Relaxed structures: P63/mmc Mg(0001) on Fd-3m TiW(111) [bcc (111)]

9 cells of Mg(0001) on 4 of TiW(111), with [1-210] along [10-1]; the film is strained by −4.9% and −4.9% in the plane and +2.2% along its normal. The learned potential PET-MAD placed the film on the substrate, for up to three pairs of terminations. DFT then relaxed up to 6 Å on each side of the interface, with the rest of the substrate held and the rest of the film rigid, and the same atoms of each slab alone.

The interface (Mg45Ti32W32), relaxed in r2SCAN+rVV10:
109
Lattice="8.9677 0 0 -4.4839 7.7663 0 0 0 40.32" pbc="T T F"
Ti -0.005 2.585 7.024
Ti 4.479 2.585 7.024
Ti -2.247 6.468 7.024
Ti 2.237 6.468 7.024
Ti -2.241 3.88 7.888
Ti 2.243 3.88 7.888
Ti -4.483 7.763 7.888
Ti 0.001 7.763 7.888
W 2.246 1.294 8.641
W 6.73 1.294 8.641
W 0.004 5.177 8.641
W 4.488 5.177 8.641
W -0.001 2.588 9.6
W 4.483 2.588 9.6
W -2.243 6.471 9.6
W 2.241 6.471 9.6
Ti 4.482 -0.001 10.541
Ti 8.966 -0.001 10.541
Ti 2.24 3.882 10.541
Ti 6.724 3.882 10.541
Ti 2.242 1.294 11.45
Ti 6.726 1.294 11.45
Ti 0 5.178 11.45
Ti 4.484 5.178 11.45
W 0 2.589 12.349
W 4.484 2.589 12.349
W -2.242 6.472 12.349
W 2.242 6.472 12.349
W 0 0 13.264
W 4.484 0 13.264
W -2.242 3.883 13.264
W 2.242 3.883 13.264
Ti 2.242 1.294 14.179
Ti 6.726 1.294 14.179
Ti 0 5.178 14.179
Ti 4.484 5.178 14.179
Ti 0 2.589 15.095
Ti 4.484 2.589 15.095
Ti -2.242 6.472 15.095
Ti 2.242 6.472 15.095
W 0.001 0.013 16.032
W 4.461 0.014 16.03
W 2.232 3.876 16.032
W 6.717 3.889 16.054
W 2.239 1.297 16.945
W 6.722 1.306 16.916
W -0.011 5.175 16.916
W 4.491 5.174 16.911
Ti 2.23 6.48 17.738
Ti -0.028 2.606 17.818
Ti 4.48 2.601 17.82
Ti -2.254 6.47 17.82
Ti 0.015 0.04 18.823
Ti 4.422 0.036 18.81
Ti 2.216 3.852 18.823
Ti 6.707 3.895 18.992
W 6.714 1.268 19.664
W 0.018 5.202 19.664
W 4.444 5.201 19.665
W 2.233 1.3 19.874
W 2.249 6.469 20.253
W -0.038 2.611 20.394
W 4.53 2.619 20.386
W -2.244 6.417 20.386
Mg 2.231 4.09 21.633
Mg 0.172 7.668 21.615
Mg 4.3 7.673 21.633
Mg 6.725 2.014 22.498
Mg -0.623 4.819 22.498
Mg 5.114 4.814 22.484
Mg 0.719 2.174 23.12
Mg 3.749 2.164 23.099
Mg -2.241 7.321 23.1
Mg 2.236 6.476 23.698
Mg -2.238 3.881 25.125
Mg 5.289 1.227 25.395
Mg 8.157 1.226 25.407
Mg 0.775 3.973 25.408
Mg 3.694 3.971 25.389
Mg -0.66 6.456 25.395
Mg 5.134 6.465 25.389
Mg 2.238 1.297 25.544
Mg 0.763 2.149 28.013
Mg 3.752 2.149 28.013
Mg 6.742 2.149 28.013
Mg -0.732 4.737 28.013
Mg 2.258 4.737 28.013
Mg 5.247 4.737 28.013
Mg -2.226 7.326 28.013
Mg 0.763 7.326 28.013
Mg 3.752 7.326 28.013
Mg -0.729 1.286 30.657
Mg 2.26 1.286 30.657
Mg 5.25 1.286 30.657
Mg -2.223 3.874 30.657
Mg 0.766 3.874 30.657
Mg 3.755 3.874 30.657
Mg -3.718 6.463 30.657
Mg -0.729 6.463 30.657
Mg 2.26 6.463 30.657
Mg 0.763 2.15 33.325
Mg 3.752 2.15 33.325
Mg 6.741 2.15 33.325
Mg -0.732 4.739 33.325
Mg 2.257 4.739 33.325
Mg 5.247 4.739 33.325
Mg -2.227 7.327 33.325
Mg 0.763 7.327 33.325
Mg 3.752 7.327 33.325

The strained slab of P63/mmc Mg(0001) alone (Mg45), relaxed in r2SCAN+rVV10:
45
Lattice="8.9677 0 0 -4.4839 7.7663 0 0 0 24" pbc="T T F"
Mg 0.737 2.163 6.691
Mg 3.727 2.165 6.691
Mg 6.717 2.162 6.695
Mg -0.758 4.751 6.693
Mg 2.231 4.751 6.702
Mg 5.221 4.753 6.699
Mg -2.252 7.34 6.701
Mg 0.736 7.341 6.697
Mg 3.725 7.341 6.702
Mg 2.235 1.296 9.358
Mg 5.224 1.295 9.36
Mg 8.215 1.294 9.364
Mg 0.737 3.883 9.363
Mg 3.726 3.884 9.366
Mg 6.715 3.883 9.359
Mg -0.754 6.47 9.364
Mg 2.234 6.475 9.365
Mg 5.223 6.471 9.367
Mg 0.74 2.156 11.996
Mg 3.729 2.156 11.996
Mg 6.718 2.156 11.996
Mg -0.755 4.745 11.996
Mg 2.234 4.745 11.996
Mg 5.223 4.745 11.996
Mg -2.25 7.334 11.996
Mg 0.74 7.334 11.996
Mg 3.729 7.334 11.996
Mg 2.237 1.293 14.641
Mg 5.226 1.293 14.641
Mg 8.215 1.293 14.641
Mg 0.742 3.882 14.641
Mg 3.732 3.882 14.641
Mg 6.721 3.882 14.641
Mg -0.752 6.471 14.641
Mg 2.237 6.471 14.641
Mg 5.226 6.471 14.641
Mg 0.739 2.157 17.309
Mg 3.728 2.157 17.309
Mg 6.718 2.157 17.309
Mg -0.756 4.746 17.309
Mg 2.234 4.746 17.309
Mg 5.223 4.746 17.309
Mg -2.25 7.335 17.309
Mg 0.739 7.335 17.309
Mg 3.728 7.335 17.309

The interface (Mg45Ti32W32), relaxed in r2SCAN+rVV10:
109
Lattice="8.9677 0 0 -4.4839 7.7663 0 0 0 40.32" pbc="T T F"
Ti -2.238 3.881 6.907
Ti 2.245 3.881 6.907
Ti -4.48 7.764 6.907
Ti 0.004 7.764 6.907
W 2.247 1.287 7.905
W 6.731 1.287 7.905
W 0.005 5.17 7.905
W 4.489 5.17 7.905
W 0.003 2.584 8.6
W 4.487 2.584 8.6
W -2.239 6.467 8.6
W 2.245 6.467 8.6
Ti 0 0 9.575
Ti 4.484 0 9.575
Ti -2.242 3.883 9.575
Ti 2.242 3.883 9.575
Ti 2.242 1.294 10.518
Ti 6.726 1.294 10.518
Ti 0 5.177 10.518
Ti 4.484 5.177 10.518
W -0.001 2.588 11.411
W 4.483 2.588 11.411
W -2.243 6.471 11.411
W 2.241 6.471 11.411
W 0 0 12.32
W 4.484 0 12.32
W -2.242 3.883 12.32
W 2.242 3.883 12.32
Ti 2.242 1.294 13.235
Ti 6.726 1.294 13.235
Ti 0 5.178 13.235
Ti 4.484 5.178 13.235
Ti 0 2.589 14.151
Ti 4.484 2.589 14.151
Ti -2.242 6.472 14.151
Ti 2.242 6.472 14.151
W 0 0 15.066
W 4.484 0 15.066
W -2.242 3.883 15.066
W 2.242 3.883 15.066
W 2.248 1.299 15.988
W 6.721 1.298 15.992
W 0.001 5.178 15.989
W 4.484 5.171 15.988
Ti 0.002 2.604 16.887
Ti -2.229 6.465 16.882
Ti 2.231 6.464 16.886
Ti 4.484 2.59 16.971
Ti 8.951 0.012 17.711
Ti 4.474 0.021 17.771
Ti 2.231 3.891 17.776
Ti 6.704 3.884 17.772
W 2.254 1.321 18.771
W 6.688 1.318 18.768
W -0.012 5.186 18.793
W 4.468 5.157 18.772
W 0.002 2.558 19.581
W -2.273 6.491 19.576
W 2.272 6.489 19.581
W 4.481 2.592 19.753
Ti 0.001 0.002 20.346
Ti -2.122 3.958 20.446
Ti -0.003 7.627 20.446
Ti 2.108 3.962 20.458
Mg 2.133 1.247 21.617
Mg 6.828 1.238 21.603
Mg 4.473 5.3 21.617
Mg -0.002 3.211 22.587
Mg -1.69 6.156 22.57
Mg 1.704 6.166 22.588
Mg 4.489 0.844 23.246
Mg 6.001 3.462 23.247
Mg 2.948 3.478 23.267
Mg -0.001 0.003 23.817
Mg 0.009 5.174 25.197
Mg -1.431 2.519 25.573
Mg 1.435 2.522 25.585
Mg -3.024 5.266 25.568
Mg 3.019 5.267 25.585
Mg 1.588 7.749 25.573
Mg -1.586 7.756 25.567
Mg 4.484 2.592 25.706
Mg 1.521 0.85 28.2
Mg 4.51 0.85 28.2
Mg 7.499 0.85 28.2
Mg 0.026 3.439 28.2
Mg 3.015 3.439 28.2
Mg 6.005 3.439 28.2
Mg -1.468 6.028 28.2
Mg 1.521 6.028 28.2
Mg 4.51 6.028 28.2
Mg -1.466 2.576 30.844
Mg 1.524 2.576 30.844
Mg 4.513 2.576 30.844
Mg -2.96 5.165 30.844
Mg 0.029 5.165 30.844
Mg 3.018 5.165 30.844
Mg -4.455 7.754 30.844
Mg -1.466 7.754 30.844
Mg 1.524 7.754 30.844
Mg 1.52 0.851 33.512
Mg 4.51 0.851 33.512
Mg 7.499 0.851 33.512
Mg 0.026 3.44 33.512
Mg 3.015 3.44 33.512
Mg 6.004 3.44 33.512
Mg -1.469 6.029 33.512
Mg 1.521 6.029 33.512
Mg 4.51 6.029 33.512

The interface (Mg45Ti32W32), relaxed in r2SCAN+rVV10:
109
Lattice="8.9677 0 0 -4.4839 7.7663 0 0 0 40.32" pbc="T T F"
W 2.242 3.878 7.031
W 6.726 3.878 7.031
W 0 7.761 7.031
W 4.484 7.761 7.031
W 2.245 1.29 7.741
W 6.729 1.29 7.741
W 0.003 5.173 7.741
W 4.487 5.173 7.741
Ti 0.002 2.585 8.428
Ti 4.486 2.585 8.428
Ti -2.24 6.468 8.428
Ti 2.244 6.468 8.428
Ti -2.242 3.882 9.503
Ti 2.242 3.882 9.503
Ti -4.484 7.765 9.503
Ti 0 7.765 9.503
W 2.241 1.292 10.397
W 6.725 1.292 10.397
W -0.001 5.175 10.397
W 4.483 5.175 10.397
W -0.001 2.588 11.303
W 4.483 2.588 11.303
W -2.243 6.471 11.303
W 2.241 6.471 11.303
Ti 0 0 12.209
Ti 4.484 0 12.209
Ti -2.242 3.883 12.209
Ti 2.242 3.883 12.209
Ti 2.242 1.294 13.124
Ti 6.726 1.294 13.124
Ti 0 5.178 13.124
Ti 4.484 5.178 13.124
W 0 2.589 14.04
W 4.484 2.589 14.04
W -2.242 6.472 14.04
W 2.242 6.472 14.04
W 0 0 14.955
W 4.484 0 14.955
W -2.242 3.883 14.955
W 2.242 3.883 14.955
Ti -0.004 5.179 15.846
Ti 2.243 1.304 15.871
Ti 6.711 1.303 15.875
Ti 4.476 5.171 15.869
Ti -0.014 2.651 16.757
Ti -2.228 6.465 16.757
Ti 2.181 6.454 16.756
Ti 4.468 2.598 16.909
W 8.944 0.014 17.581
W 4.472 0.038 17.704
W 2.251 3.88 17.701
W 6.688 3.877 17.704
W 2.276 1.328 18.6
W 6.676 1.326 18.603
W 4.474 5.135 18.596
W -0.007 5.186 18.605
Ti -0.003 2.518 19.503
Ti -2.325 6.52 19.52
Ti 2.308 6.515 19.503
Ti 4.478 2.598 19.897
Ti 0.006 0.008 20.092
Ti -1.88 4.11 20.354
Ti 1.87 4.101 20.368
Ti -0.013 7.35 20.352
Mg 6.836 1.235 21.44
Mg 4.468 5.314 21.45
Mg 2.123 1.249 21.453
Mg 0.001 3.202 22.616
Mg -1.717 6.175 22.604
Mg 1.713 6.171 22.614
Mg 4.482 0.871 23.058
Mg 2.97 3.47 23.079
Mg 5.974 3.459 23.057
Mg -0.001 0.005 23.66
Mg 0.008 5.178 25.207
Mg 2.897 0.003 25.415
Mg -1.443 2.526 25.429
Mg 1.438 2.528 25.425
Mg -3.034 5.264 25.415
Mg 3.018 5.265 25.426
Mg 1.578 7.76 25.43
Mg 4.477 2.598 25.553
Mg 1.51 0.86 28.048
Mg 4.499 0.86 28.048
Mg 7.488 0.86 28.048
Mg 0.015 3.448 28.048
Mg 3.004 3.448 28.048
Mg 5.994 3.448 28.048
Mg -1.48 6.037 28.048
Mg 1.51 6.037 28.048
Mg 4.499 6.037 28.048
Mg -1.477 2.585 30.693
Mg 1.513 2.585 30.693
Mg 4.502 2.585 30.693
Mg -2.971 5.174 30.693
Mg 0.018 5.174 30.693
Mg 3.007 5.174 30.693
Mg -4.466 7.763 30.693
Mg -1.477 7.763 30.693
Mg 1.512 7.763 30.693
Mg 1.509 0.861 33.361
Mg 4.498 0.861 33.361
Mg 7.488 0.861 33.361
Mg 0.015 3.449 33.361
Mg 3.004 3.449 33.361
Mg 5.993 3.449 33.361
Mg -1.48 6.038 33.361
Mg 1.509 6.038 33.361
Mg 4.498 6.038 33.361
